Relaxed structures from a DFT study of the etch step (*O)3Si(CH3) + HF(g) + H2O(g) → (*O)2SiF(CH3) + *OH + H2O(g) (HF breaking the Si-O back bond, with H2O as the proton's relay) on α-cristobalite SiO2(101) with 4.9 single silanols per nm²

They can include metastable forms, forms that only their symmetry keeps from distorting, and reference structures, such as a clean host or a free molecule. Many lattices were held, and may come from another functional. Learned potentials proposed many of the starting structures, and made any amorphous part.

A slab (1 C, 1 F, 21 H, 64 O and 32 Si atoms), relaxed in r2SCAN+rVV10 with the first 40 atoms held:
119
Lattice="12.8567 0 0 -2.0524 12.6918 0 0 0 25" pbc="T T F"
H 7.08 2.814 6
H 3.353 5.987 6
H -0.375 9.16 6
H 8.755 12.333 6
H 1.73 0.184 6.474
H 10.859 3.357 6.474
H 7.132 6.53 6.474
H 3.405 9.703 6.474
O 5.86 1.102 7.332
O 2.133 4.275 7.332
O 11.262 7.448 7.332
O 7.535 10.621 7.332
Si 6.589 2.542 7.355
Si 2.862 5.715 7.355
Si -0.866 8.888 7.355
Si 8.264 12.061 7.355
Si 2.254 0.295 7.843
O 9.267 0.518 7.774
Si 11.383 3.467 7.843
O 5.539 3.691 7.774
Si 7.656 6.64 7.843
O 1.812 6.864 7.774
Si 3.929 9.813 7.843
O 10.941 10.037 7.774
O 0 2.816 7.898
O 9.129 5.989 7.898
O 5.402 9.162 7.898
O 1.675 12.335 7.898
Si 5.232 0.017 8.345
O 2.383 1.84 8.29
Si 1.505 3.19 8.345
O 11.512 5.013 8.29
Si 10.634 6.363 8.345
O 7.785 8.186 8.29
Si 6.907 9.536 8.345
O 4.058 11.358 8.29
O 7.806 2.577 8.414
O 4.078 5.75 8.414
O 0.351 8.923 8.414
O 9.481 12.096 8.414
Si 5.374 4.893 8.844
Si 1.651 8.066 8.849
Si 9.108 1.721 8.851
O 10.408 2.679 8.868
O 6.682 5.844 8.868
O 2.955 9.021 8.867
Si 10.778 11.238 8.851
O -0.771 12.188 8.869
O 5.246 0.637 9.837
O 1.535 3.838 9.82
O 10.698 6.985 9.831
O 6.935 10.168 9.831
O 5.135 4.31 10.327
O 1.457 7.488 10.344
O 10.551 10.665 10.346
O 8.937 1.151 10.358
O 0.174 2.109 11.235
Si 4.649 0.409 11.322
Si 0.914 3.552 11.278
O 9.244 5.364 11.296
Si 10.076 6.755 11.295
O 5.513 8.525 11.299
Si 6.318 9.932 11.299
O 1.839 11.668 11.344
O -0.14 4.72 11.649
O 9.064 7.969 11.613
O 3.63 1.606 11.68
O 5.33 11.15 11.674
Si 5.701 4.491 11.829
Si 9.466 1.365 11.872
O 7.171 3.827 11.926
Si 1.98 7.657 11.865
Si -1.75 10.828 11.857
O 3.46 7.031 12.04
O -0.281 10.166 11.971
O 10.933 0.74 12.092
O 5.873 6.057 12.213
O 9.56 2.926 12.287
Si 8.668 4.271 12.33
O 2.105 9.214 12.295
O -1.608 12.382 12.277
O 5.852 0.448 12.4
Si 12.487 1.083 12.37
O 2.087 3.587 12.383
O 11.23 6.727 12.422
Si 4.998 7.404 12.352
O 7.506 9.93 12.397
Si 1.232 10.578 12.368
Si 3.41 2.758 12.809
O 4.698 3.746 12.843
Si -0.304 5.858 12.798
O 0.957 6.872 12.831
Si 8.824 9.071 12.775
Si 5.104 12.279 12.827
O 8.428 0.622 12.876
O 10.106 10.05 12.865
O -0.192 1.767 13.836
O 1.345 11.245 13.844
O 8.714 4.809 13.872
O 5.264 7.931 13.877
H 8.781 5.752 14.062
H 0.706 1.791 14.199
O 8.576 8.311 14.194
H 4.708 8.642 14.208
O 3.091 2.152 14.266
H -0.62 4.248 14.309
O -0.462 5.196 14.261
H 8.038 1.88 14.379
H 7.648 8.243 14.453
H 3.973 10.906 14.475
C 4.886 11.511 14.479
H 0.873 10.849 14.579
H 5.747 10.886 14.732
H 3.86 1.922 14.823
H 7.934 3.337 14.904
O 7.665 2.422 15.093
H 4.758 12.262 15.263
H 6.25 2.062 15.391
F 5.368 1.696 15.627

A slab (1 C, 1 F, 21 H, 64 O and 32 Si atoms), relaxed in r2SCAN+rVV10 with the first 40 atoms held:
119
Lattice="12.8567 0 0 -2.0524 12.6918 0 0 0 25" pbc="T T F"
H 7.08 2.814 6
H 3.353 5.987 6
H -0.375 9.16 6
H 8.755 12.333 6
H 1.73 0.184 6.474
H 10.859 3.357 6.474
H 7.132 6.53 6.474
H 3.405 9.703 6.474
O 5.86 1.102 7.332
O 2.133 4.275 7.332
O 11.262 7.448 7.332
O 7.535 10.621 7.332
Si 6.589 2.542 7.355
Si 2.862 5.715 7.355
Si -0.866 8.888 7.355
Si 8.264 12.061 7.355
Si 2.254 0.295 7.843
O 9.267 0.518 7.774
Si 11.383 3.467 7.843
O 5.539 3.691 7.774
Si 7.656 6.64 7.843
O 1.812 6.864 7.774
Si 3.929 9.813 7.843
O 10.941 10.037 7.774
O 0 2.816 7.898
O 9.129 5.989 7.898
O 5.402 9.162 7.898
O 1.675 12.335 7.898
Si 5.232 0.017 8.345
O 2.383 1.84 8.29
Si 1.505 3.19 8.345
O 11.512 5.013 8.29
Si 10.634 6.363 8.345
O 7.785 8.186 8.29
Si 6.907 9.536 8.345
O 4.058 11.358 8.29
O 7.806 2.577 8.414
O 4.078 5.75 8.414
O 0.351 8.923 8.414
O 9.481 12.096 8.414
Si 9.102 1.717 8.844
Si 5.375 4.892 8.841
Si 1.65 8.067 8.846
Si 10.779 11.238 8.846
O 10.407 2.672 8.871
O 6.682 5.845 8.866
O 2.954 9.02 8.867
O -0.774 12.191 8.868
O 5.289 0.655 9.82
O 1.551 3.847 9.819
O 10.71 7.003 9.823
O 6.896 10.142 9.85
O 8.913 1.119 10.344
O 5.165 4.283 10.317
O 1.437 7.492 10.337
O 10.559 10.657 10.338
O 0.225 2.126 11.244
Si 4.693 0.393 11.293
Si 0.963 3.568 11.292
O 9.286 5.367 11.273
Si 10.112 6.763 11.293
O 1.833 11.676 11.264
Si 6.365 10.087 11.387
O 3.68 1.612 11.628
O 9.09 7.957 11.641
O 5.499 8.711 11.561
O -0.09 4.729 11.684
Si 9.537 1.343 11.801
Si 5.74 4.517 11.806
Si 2.031 7.66 11.832
Si -1.681 10.828 11.823
O 5.576 11.429 11.766
O 7.213 3.851 11.938
O 3.507 7.025 11.919
O -0.222 10.147 11.901
O 10.991 0.692 11.981
O 5.912 6.095 12.116
O 9.635 2.911 12.183
O -1.523 12.386 12.222
Si 12.531 1.059 12.33
Si 8.734 4.249 12.285
O 2.162 9.219 12.266
Si 1.283 10.577 12.304
O 5.832 0.384 12.407
O 2.146 3.595 12.391
O 11.283 6.741 12.4
Si 5.009 7.415 12.399
O 7.637 9.992 12.402
Si 3.475 2.751 12.76
O 4.742 3.763 12.83
Si -0.246 5.896 12.804
O 1.024 6.892 12.835
Si 8.916 9.095 12.772
O 10.207 10.068 12.87
O 8.556 0.697 12.991
Si 5.035 12.327 13.148
H 4.168 10.11 13.642
O -0.247 1.692 13.825
O 8.903 4.72 13.847
O 1.375 11.269 13.778
H 8.667 1.333 13.861
O 5.107 7.638 14.001
H 8.678 5.625 14.097
H 0.636 1.802 14.2
O 3.166 2.074 14.207
O 8.73 8.289 14.177
C 4.81 10.794 14.207
O -0.384 5.282 14.294
H 4.941 8.524 14.337
H 12.008 4.445 14.385
H 5.788 10.32 14.358
H 3.721 1.326 14.455
H 1.247 10.701 14.543
F 6.829 0.6 14.554
H 8.813 3.112 14.794
O 8.784 2.157 14.996
H 8.943 8.743 14.994
H 4.36 11 15.177
H 7.888 1.951 15.312

A slab (1 C, 1 F, 21 H, 64 O and 32 Si atoms), relaxed in r2SCAN+rVV10 with the first 40 atoms held:
119
Lattice="12.8567 0 0 -2.0524 12.6918 0 0 0 25" pbc="T T F"
H 7.08 2.814 6
H 3.353 5.987 6
H -0.375 9.16 6
H 8.755 12.333 6
H 1.73 0.184 6.474
H 10.859 3.357 6.474
H 7.132 6.53 6.474
H 3.405 9.703 6.474
O 5.86 1.102 7.332
O 2.133 4.275 7.332
O 11.262 7.448 7.332
O 7.535 10.621 7.332
Si 6.589 2.542 7.355
Si 2.862 5.715 7.355
Si -0.866 8.888 7.355
Si 8.264 12.061 7.355
Si 2.254 0.295 7.843
O 9.267 0.518 7.774
Si 11.383 3.467 7.843
O 5.539 3.691 7.774
Si 7.656 6.64 7.843
O 1.812 6.864 7.774
Si 3.929 9.813 7.843
O 10.941 10.037 7.774
O 0 2.816 7.898
O 9.129 5.989 7.898
O 5.402 9.162 7.898
O 1.675 12.335 7.898
Si 5.232 0.017 8.345
O 2.383 1.84 8.29
Si 1.505 3.19 8.345
O 11.512 5.013 8.29
Si 10.634 6.363 8.345
O 7.785 8.186 8.29
Si 6.907 9.536 8.345
O 4.058 11.358 8.29
O 7.806 2.577 8.414
O 4.078 5.75 8.414
O 0.351 8.923 8.414
O 9.481 12.096 8.414
Si 9.103 1.715 8.84
Si 5.381 4.891 8.843
Si 10.777 11.238 8.847
O 10.405 2.674 8.87
O 6.681 5.85 8.865
Si 1.652 8.066 8.853
O 2.953 9.022 8.867
O -0.774 12.191 8.867
O 5.265 0.653 9.823
O 1.56 3.855 9.814
O 10.668 7.021 9.817
O 6.874 10.184 9.829
O 8.919 1.083 10.324
O 5.224 4.264 10.321
O 10.545 10.66 10.336
O 1.475 7.497 10.358
O 0.176 2.158 11.217
Si 4.652 0.426 11.295
Si 0.927 3.592 11.269
O 9.246 5.424 11.311
Si 10.046 6.834 11.288
Si 6.301 10.148 11.35
O 1.786 11.712 11.299
O 5.428 8.767 11.492
O 3.647 1.666 11.602
O -0.117 4.774 11.619
O 9.043 8.039 11.632
O 5.493 11.479 11.728
Si 9.52 1.353 11.783
Si 5.736 4.557 11.826
Si -1.727 10.844 11.833
Si 2.002 7.684 11.879
O -0.27 10.162 11.934
O 10.975 0.719 12.022
O 5.888 6.15 12.046
O 9.622 2.935 12.076
O 7.201 3.914 12.105
O 3.483 7.084 12.08
O -1.543 12.41 12.202
Si 12.522 1.086 12.32
Si 8.753 4.277 12.323
O 2.097 9.246 12.302
Si 1.228 10.611 12.335
O 5.78 0.447 12.42
O 2.084 3.623 12.399
O 11.243 6.824 12.372
Si 5.027 7.478 12.384
O 7.561 10.061 12.37
Si 3.437 2.797 12.742
Si -0.325 5.923 12.745
O 4.684 3.832 12.818
O 0.978 6.876 12.845
Si 8.83 9.167 12.787
O 10.142 10.112 12.876
O 8.525 0.729 12.965
Si 4.999 12.383 13.132
H 4.175 10.143 13.638
O -0.168 1.738 13.805
O 1.318 11.304 13.809
H 8.669 1.367 13.864
O 8.98 4.711 13.89
O 5.356 7.738 13.96
H 9.855 5.066 14.119
H 0.724 1.691 14.176
O 3.133 2.111 14.188
O -0.724 5.227 14.165
O 8.613 8.495 14.243
C 4.79 10.854 14.198
H 5.054 8.577 14.329
H -0.327 4.372 14.364
H 7.765 8.054 14.382
H 5.781 10.418 14.372
F 6.811 0.658 14.546
H 3.735 1.408 14.458
H 1.117 10.752 14.569
H 8.848 3.103 14.736
O 8.817 2.147 14.958
H 4.324 11.064 15.159
H 7.93 1.952 15.307

A slab (1 C, 1 F, 21 H, 64 O and 32 Si atoms), relaxed in r2SCAN+rVV10 with the first 40 atoms held:
119
Lattice="12.8567 0 0 -2.0524 12.6918 0 0 0 25" pbc="T T F"
H 7.08 2.814 6
H 3.353 5.987 6
H -0.375 9.16 6
H 8.755 12.333 6
H 1.73 0.184 6.474
H 10.859 3.357 6.474
H 7.132 6.53 6.474
H 3.405 9.703 6.474
O 5.86 1.102 7.332
O 2.133 4.275 7.332
O 11.262 7.448 7.332
O 7.535 10.621 7.332
Si 6.589 2.542 7.355
Si 2.862 5.715 7.355
Si -0.866 8.888 7.355
Si 8.264 12.061 7.355
Si 2.254 0.295 7.843
O 9.267 0.518 7.774
Si 11.383 3.467 7.843
O 5.539 3.691 7.774
Si 7.656 6.64 7.843
O 1.812 6.864 7.774
Si 3.929 9.813 7.843
O 10.941 10.037 7.774
O 0 2.816 7.898
O 9.129 5.989 7.898
O 5.402 9.162 7.898
O 1.675 12.335 7.898
Si 5.232 0.017 8.345
O 2.383 1.84 8.29
Si 1.505 3.19 8.345
O 11.512 5.013 8.29
Si 10.634 6.363 8.345
O 7.785 8.186 8.29
Si 6.907 9.536 8.345
O 4.058 11.358 8.29
O 7.806 2.577 8.414
O 4.078 5.75 8.414
O 0.351 8.923 8.414
O 9.481 12.096 8.414
Si 9.112 1.719 8.839
Si 5.376 4.886 8.844
Si 10.769 11.239 8.846
O 10.405 2.684 8.853
O 6.674 5.85 8.865
Si 1.651 8.061 8.852
O 2.951 9.023 8.87
O -0.77 12.178 8.868
O 1.59 3.887 9.794
O 10.701 7.041 9.806
O 5.288 0.569 9.874
O 6.836 10.157 9.858
O 8.996 1.101 10.315
O 5.193 4.222 10.306
O 1.482 7.443 10.34
O 10.45 10.699 10.334
O 0.279 2.141 11.179
Si 0.971 3.599 11.246
O 9.075 5.572 11.219
O 1.656 11.642 11.203
Si 4.579 0.319 11.302
Si 10.026 6.874 11.255
O 5.446 8.589 11.437
Si 6.283 9.982 11.372
O 3.626 1.594 11.593
O -0.108 4.741 11.604
O 9.125 8.155 11.592
Si 9.568 1.544 11.76
O 9.785 3.157 11.838
Si 5.747 4.451 11.808
Si 11.027 10.879 11.828
Si 1.936 7.648 11.879
O -0.42 10.092 11.866
O 5.36 11.213 11.885
O 7.234 3.859 12.016
O 11.005 0.857 12.055
O 5.828 6.037 12.073
Si 8.759 4.345 12.214
O 3.422 7.088 12.17
O 1.957 9.225 12.24
O -1.555 12.425 12.207
Si 12.561 1.14 12.32
Si 1.064 10.568 12.252
O 2.152 3.656 12.355
O 11.18 6.732 12.377
Si 4.998 7.371 12.406
O 7.487 9.965 12.44
O 5.571 0.176 12.578
Si 3.432 2.737 12.722
Si -0.369 5.859 12.744
O 8.454 1.085 12.799
O 4.744 3.68 12.823
O 0.905 6.854 12.842
Si 8.828 9.168 12.822
O 10.052 10.219 12.929
Si 4.576 11.789 13.193
H 8.511 1.436 13.72
H 3.451 9.568 13.737
O 1.073 11.312 13.71
O -0.057 1.831 13.78
O 8.946 4.78 13.782
H 9.832 5.074 14.046
O 5.397 7.654 13.96
H 0.859 1.822 14.099
O 3.049 2.029 14.145
O -0.727 5.136 14.158
O 8.675 8.414 14.243
C 3.922 10.405 14.24
H 3.433 1.155 14.286
H -0.445 4.219 14.268
H 7.832 7.97 14.396
H 4.915 8.347 14.42
H 0.588 10.872 14.414
F 5.284 12.501 14.44
H 4.801 10.095 14.819
H 8.581 3.28 14.897
H 3.215 10.811 14.965
O 8.612 2.344 15.163
H 7.799 2.17 15.646

A slab (1 C, 1 F, 21 H, 64 O and 32 Si atoms), relaxed in r2SCAN+rVV10 with the first 40 atoms held:
119
Lattice="12.8567 0 0 -2.0524 12.6918 0 0 0 25" pbc="T T F"
H 7.08 2.814 6
H 3.353 5.987 6
H -0.375 9.16 6
H 8.755 12.333 6
H 1.73 0.184 6.474
H 10.859 3.357 6.474
H 7.132 6.53 6.474
H 3.405 9.703 6.474
O 5.86 1.102 7.332
O 2.133 4.275 7.332
O 11.262 7.448 7.332
O 7.535 10.621 7.332
Si 6.589 2.542 7.355
Si 2.862 5.715 7.355
Si -0.866 8.888 7.355
Si 8.264 12.061 7.355
Si 2.254 0.295 7.843
O 9.267 0.518 7.774
Si 11.383 3.467 7.843
O 5.539 3.691 7.774
Si 7.656 6.64 7.843
O 1.812 6.864 7.774
Si 3.929 9.813 7.843
O 10.941 10.037 7.774
O 0 2.816 7.898
O 9.129 5.989 7.898
O 5.402 9.162 7.898
O 1.675 12.335 7.898
Si 5.232 0.017 8.345
O 2.383 1.84 8.29
Si 1.505 3.19 8.345
O 11.512 5.013 8.29
Si 10.634 6.363 8.345
O 7.785 8.186 8.29
Si 6.907 9.536 8.345
O 4.058 11.358 8.29
O 7.806 2.577 8.414
O 4.078 5.75 8.414
O 0.351 8.923 8.414
O 9.481 12.096 8.414
Si 9.106 1.724 8.848
Si 5.373 4.891 8.849
Si 10.776 11.235 8.847
O 10.413 2.671 8.867
O 6.68 5.842 8.866
Si 1.653 8.067 8.852
O 2.954 9.025 8.865
O -0.775 12.189 8.87
O 5.284 0.637 9.833
O 1.515 3.829 9.828
O 10.708 6.999 9.824
O 6.923 10.171 9.831
O 5.127 4.296 10.33
O 10.537 10.632 10.326
O 8.919 1.174 10.36
O 1.476 7.504 10.354
O 9.226 5.32 11.169
Si 4.664 0.399 11.299
O 0.188 2.137 11.318
Si 0.917 3.59 11.304
Si 10.041 6.718 11.262
O 5.527 8.517 11.307
Si 6.316 9.93 11.306
O 1.81 11.682 11.297
O 3.635 1.599 11.625
O 9.017 7.924 11.586
O -0.127 4.755 11.681
O 5.338 11.158 11.686
Si 5.688 4.487 11.836
Si 11.086 10.791 11.837
Si 9.44 1.4 11.871
O 7.161 3.837 11.939
Si 1.977 7.687 11.884
O -0.29 10.164 11.958
O 10.906 0.753 12.09
O 3.449 7.064 12.089
O 5.836 6.05 12.206
O -1.638 12.356 12.223
O 9.558 2.954 12.306
Si 8.661 4.309 12.303
O 2.093 9.25 12.306
Si 1.218 10.603 12.339
O 5.83 0.421 12.419
Si 12.466 1.051 12.358
O 2.118 3.625 12.382
O 11.169 6.696 12.417
Si 4.994 7.421 12.386
O 7.516 9.938 12.394
Si 3.408 2.732 12.762
Si -0.329 5.9 12.827
O 0.922 6.924 12.828
Si 8.802 9.025 12.752
O 10.091 10.009 12.845
Si 5.113 12.28 12.845
O 8.433 0.634 12.886
O 4.696 3.707 12.851
O 8.734 5.092 13.721
O 1.307 11.34 13.799
O 12.59 1.599 13.897
O 5.16 8.002 13.89
H 0.613 1.833 14.23
O 3.038 2.008 14.175
H 8.706 7.342 14.21
H 6.062 8.085 14.227
O 8.466 8.279 14.157
H 3.382 1.115 14.297
O -0.408 5.295 14.311
H 9.22 4.659 14.453
H 4.137 10.794 14.516
C 4.932 11.544 14.512
H 11.694 4.781 14.635
H 1.091 10.81 14.571
H 9.559 1.147 14.661
H 11.101 1.36 14.835
H 5.857 11.046 14.817
O 10.229 1.506 15.264
H 4.692 12.306 15.259
H 10.215 2.876 15.38
F 10.294 3.897 15.452

A slab (1 C, 1 F, 21 H, 64 O and 32 Si atoms), relaxed in r2SCAN+rVV10 with the first 40 atoms held:
119
Lattice="12.8567 0 0 -2.0524 12.6918 0 0 0 25" pbc="T T F"
H 7.08 2.814 6
H 3.353 5.987 6
H -0.375 9.16 6
H 8.755 12.333 6
H 1.73 0.184 6.474
H 10.859 3.357 6.474
H 7.132 6.53 6.474
H 3.405 9.703 6.474
O 5.86 1.102 7.332
O 2.133 4.275 7.332
O 11.262 7.448 7.332
O 7.535 10.621 7.332
Si 6.589 2.542 7.355
Si 2.862 5.715 7.355
Si -0.866 8.888 7.355
Si 8.264 12.061 7.355
Si 2.254 0.295 7.843
O 9.267 0.518 7.774
Si 11.383 3.467 7.843
O 5.539 3.691 7.774
Si 7.656 6.64 7.843
O 1.812 6.864 7.774
Si 3.929 9.813 7.843
O 10.941 10.037 7.774
O 0 2.816 7.898
O 9.129 5.989 7.898
O 5.402 9.162 7.898
O 1.675 12.335 7.898
Si 5.232 0.017 8.345
O 2.383 1.84 8.29
Si 1.505 3.19 8.345
O 11.512 5.013 8.29
Si 10.634 6.363 8.345
O 7.785 8.186 8.29
Si 6.907 9.536 8.345
O 4.058 11.358 8.29
O 7.806 2.577 8.414
O 4.078 5.75 8.414
O 0.351 8.923 8.414
O 9.481 12.096 8.414
Si 9.106 1.718 8.844
Si 5.379 4.892 8.848
Si 10.777 11.239 8.848
O 10.405 2.678 8.866
O 6.681 5.849 8.865
Si 1.651 8.066 8.859
O 2.955 9.02 8.866
O -0.773 12.189 8.867
O 5.271 0.642 9.831
O 1.538 3.821 9.831
O 10.66 7.014 9.821
O 6.911 10.176 9.827
O 8.925 1.111 10.331
O 5.2 4.292 10.336
O 10.533 10.675 10.341
O 1.458 7.512 10.366
O 0.073 2.154 11.233
Si 4.614 0.421 11.285
Si 0.876 3.562 11.276
O 9.185 5.402 11.266
Si 10 6.802 11.271
O 5.472 8.571 11.318
Si 6.268 9.979 11.293
O 1.764 11.703 11.29
O 3.597 1.644 11.577
O -0.137 4.777 11.612
O 9.001 8.016 11.616
O 5.295 11.218 11.642
Si 9.429 1.37 11.842
Si 5.682 4.535 11.862
Si 1.944 7.707 11.904
Si 11.082 10.863 11.852
O -0.313 10.207 11.974
O 10.879 0.722 12.114
O 9.576 2.951 12.145
O 7.153 3.905 12.121
O 3.417 7.087 12.114
O 5.813 6.106 12.19
O -1.626 12.426 12.25
Si 8.7 4.293 12.333
O 2.044 9.264 12.322
O 5.763 0.452 12.422
Si 12.428 1.101 12.364
O 2.018 3.541 12.422
O 11.165 6.783 12.392
Si 4.959 7.467 12.397
O 7.458 10.006 12.391
Si 1.195 10.636 12.378
Si -0.375 5.909 12.747
Si 3.388 2.738 12.761
O 4.633 3.774 12.827
O 0.901 6.893 12.844
Si 8.767 9.142 12.762
Si 5.052 12.312 12.827
O 8.343 0.711 12.85
O 10.058 10.109 12.853
O -0.232 1.776 13.835
O 8.911 4.827 13.87
O 5.132 8.028 13.905
O 1.313 11.241 13.874
H 1.178 12.185 14.023
H 0.642 1.683 14.237
O 3.171 1.976 14.174
H 9.837 4.893 14.154
O -0.772 5.193 14.16
H 6.032 8.15 14.234
O 8.398 8.457 14.19
H 7.93 1.905 14.354
H -0.343 4.355 14.368
H 8.957 7.749 14.522
H 4.098 10.817 14.496
C 4.896 11.564 14.487
H 3.933 1.987 14.796
H 5.829 11.073 14.78
H 7.91 3.362 14.882
O 7.623 2.459 15.092
H 4.652 12.321 15.239
H 6.214 2.214 15.444
F 5.301 1.965 15.726

A slab (1 C, 1 F, 21 H, 64 O and 32 Si atoms), relaxed in r2SCAN+rVV10 with the first 40 atoms held:
119
Lattice="12.8567 0 0 -2.0524 12.6918 0 0 0 25" pbc="T T F"
H 7.08 2.814 6
H 3.353 5.987 6
H -0.375 9.16 6
H 8.755 12.333 6
H 1.73 0.184 6.474
H 10.859 3.357 6.474
H 7.132 6.53 6.474
H 3.405 9.703 6.474
O 5.86 1.102 7.332
O 2.133 4.275 7.332
O 11.262 7.448 7.332
O 7.535 10.621 7.332
Si 6.589 2.542 7.355
Si 2.862 5.715 7.355
Si -0.866 8.888 7.355
Si 8.264 12.061 7.355
Si 2.254 0.295 7.843
O 9.267 0.518 7.774
Si 11.383 3.467 7.843
O 5.539 3.691 7.774
Si 7.656 6.64 7.843
O 1.812 6.864 7.774
Si 3.929 9.813 7.843
O 10.941 10.037 7.774
O 0 2.816 7.898
O 9.129 5.989 7.898
O 5.402 9.162 7.898
O 1.675 12.335 7.898
Si 5.232 0.017 8.345
O 2.383 1.84 8.29
Si 1.505 3.19 8.345
O 11.512 5.013 8.29
Si 10.634 6.363 8.345
O 7.785 8.186 8.29
Si 6.907 9.536 8.345
O 4.058 11.358 8.29
O 7.806 2.577 8.414
O 4.078 5.75 8.414
O 0.351 8.923 8.414
O 9.481 12.096 8.414
Si 9.108 1.718 8.847
Si 5.379 4.892 8.848
Si 10.777 11.238 8.847
O 10.405 2.68 8.865
O 6.681 5.849 8.864
Si 1.651 8.065 8.854
O 2.954 9.021 8.867
O -0.773 12.189 8.867
O 5.231 0.64 9.837
O 1.534 3.845 9.817
O 10.667 7.016 9.821
O 6.92 10.176 9.826
O 8.948 1.115 10.338
O 5.203 4.295 10.337
O 10.544 10.656 10.335
O 1.456 7.488 10.351
O 0.106 2.166 11.232
Si 4.614 0.447 11.32
Si 0.878 3.59 11.263
O 9.19 5.411 11.265
Si 10.005 6.809 11.27
O 5.462 8.589 11.317
Si 6.274 9.989 11.291
O 1.768 11.724 11.351
O -0.159 4.788 11.593
O 9.007 8.025 11.609
O 5.314 11.237 11.63
O 3.612 1.671 11.653
Si 9.459 1.381 11.848
Si 11.091 10.858 11.844
Si 5.694 4.549 11.858
Si 1.953 7.683 11.882
O -0.309 10.186 11.989
O 10.914 0.75 12.134
O 9.589 2.964 12.146
O 7.162 3.911 12.114
O 3.427 7.065 12.095
O 5.842 6.126 12.167
O -1.609 12.422 12.213
Si 8.707 4.3 12.332
O 2.061 9.244 12.283
O 5.804 0.482 12.411
Si 12.473 1.108 12.365
O 2.032 3.626 12.388
O 11.165 6.795 12.398
Si 4.963 7.468 12.383
O 7.461 10.006 12.394
Si 1.204 10.613 12.379
Si -0.376 5.912 12.74
Si 3.375 2.809 12.794
O 4.645 3.819 12.84
O 0.906 6.891 12.837
Si 8.773 9.145 12.758
Si 5.077 12.329 12.819
O 8.38 0.711 12.858
O 10.062 10.116 12.851
O -0.141 1.762 13.836
O 8.911 4.838 13.868
O 5.116 8.021 13.898
O 1.33 11.276 13.852
H 0.762 1.711 14.185
O 3.055 2.187 14.245
H 9.836 4.884 14.16
O -0.758 5.197 14.156
H 6.012 8.155 14.23
O 8.413 8.452 14.186
H 7.961 1.9 14.36
H -0.302 4.377 14.377
H 4.22 10.717 14.428
H 8.951 7.714 14.486
C 4.919 11.557 14.471
H 1.192 10.73 14.629
H 3.824 1.954 14.804
H 5.885 11.176 14.814
H 7.871 3.354 14.88
O 7.618 2.442 15.091
H 4.541 12.274 15.206
H 6.198 2.1 15.401
F 5.307 1.761 15.641

A slab (1 C, 1 F, 21 H, 64 O and 32 Si atoms), relaxed in r2SCAN+rVV10 with the first 40 atoms held:
119
Lattice="12.8567 0 0 -2.0524 12.6918 0 0 0 25" pbc="T T F"
H 7.08 2.814 6
H 3.353 5.987 6
H -0.375 9.16 6
H 8.755 12.333 6
H 1.73 0.184 6.474
H 10.859 3.357 6.474
H 7.132 6.53 6.474
H 3.405 9.703 6.474
O 5.86 1.102 7.332
O 2.133 4.275 7.332
O 11.262 7.448 7.332
O 7.535 10.621 7.332
Si 6.589 2.542 7.355
Si 2.862 5.715 7.355
Si -0.866 8.888 7.355
Si 8.264 12.061 7.355
Si 2.254 0.295 7.843
O 9.267 0.518 7.774
Si 11.383 3.467 7.843
O 5.539 3.691 7.774
Si 7.656 6.64 7.843
O 1.812 6.864 7.774
Si 3.929 9.813 7.843
O 10.941 10.037 7.774
O 0 2.816 7.898
O 9.129 5.989 7.898
O 5.402 9.162 7.898
O 1.675 12.335 7.898
Si 5.232 0.017 8.345
O 2.383 1.84 8.29
Si 1.505 3.19 8.345
O 11.512 5.013 8.29
Si 10.634 6.363 8.345
O 7.785 8.186 8.29
Si 6.907 9.536 8.345
O 4.058 11.358 8.29
O 7.806 2.577 8.414
O 4.078 5.75 8.414
O 0.351 8.923 8.414
O 9.481 12.096 8.414
Si 9.108 1.719 8.846
Si 5.379 4.892 8.848
Si 10.777 11.238 8.848
O 10.405 2.681 8.866
O 6.681 5.849 8.864
Si 1.651 8.065 8.854
O 2.954 9.02 8.867
O -0.773 12.189 8.868
O 5.231 0.638 9.838
O 1.534 3.842 9.817
O 10.669 7.019 9.819
O 6.919 10.177 9.826
O 8.947 1.118 10.339
O 5.203 4.296 10.337
O 10.541 10.658 10.336
O 1.455 7.487 10.351
O 0.109 2.158 11.231
Si 4.614 0.443 11.321
Si 0.879 3.584 11.263
O 9.192 5.404 11.252
Si 10.006 6.804 11.266
O 5.464 8.586 11.315
Si 6.275 9.987 11.292
O 1.77 11.718 11.352
O -0.161 4.78 11.593
O 9.002 8.015 11.608
O 5.313 11.233 11.636
O 3.611 1.666 11.655
Si 9.457 1.38 11.849
Si 11.087 10.854 11.846
Si 5.693 4.549 11.859
Si 1.951 7.679 11.883
O -0.312 10.183 11.987
O 10.912 0.749 12.133
O 7.162 3.913 12.114
O 3.425 7.064 12.096
O 9.587 2.962 12.154
O 5.84 6.124 12.17
O -1.615 12.416 12.224
Si 8.707 4.302 12.327
O 2.055 9.24 12.288
O 5.803 0.479 12.414
Si 12.471 1.105 12.367
O 2.032 3.62 12.39
O 11.164 6.788 12.396
Si 4.961 7.468 12.382
O 7.462 10.003 12.393
Si 1.2 10.609 12.379
Si -0.378 5.904 12.739
Si 3.376 2.804 12.795
O 4.645 3.815 12.839
O 0.904 6.883 12.836
Si 8.77 9.135 12.757
Si 5.077 12.327 12.822
O 8.38 0.71 12.859
O 10.06 10.106 12.851
O -0.148 1.766 13.836
O 8.914 4.855 13.859
O 5.114 8.024 13.896
O 1.321 11.276 13.851
H 0.752 1.71 14.19
O 3.06 2.182 14.247
H 9.84 4.895 14.15
O -0.762 5.188 14.154
H 6.011 8.169 14.224
O 8.41 8.436 14.182
H 7.958 1.909 14.347
H -0.318 4.358 14.365
H 8.887 7.64 14.435
H 4.168 10.765 14.453
C 4.917 11.561 14.476
H 1.144 10.742 14.628
H 3.829 1.959 14.808
H 5.868 11.123 14.794
H 7.876 3.363 14.873
O 7.622 2.45 15.081
H 4.603 12.296 15.222
H 6.202 2.115 15.399
F 5.311 1.787 15.648
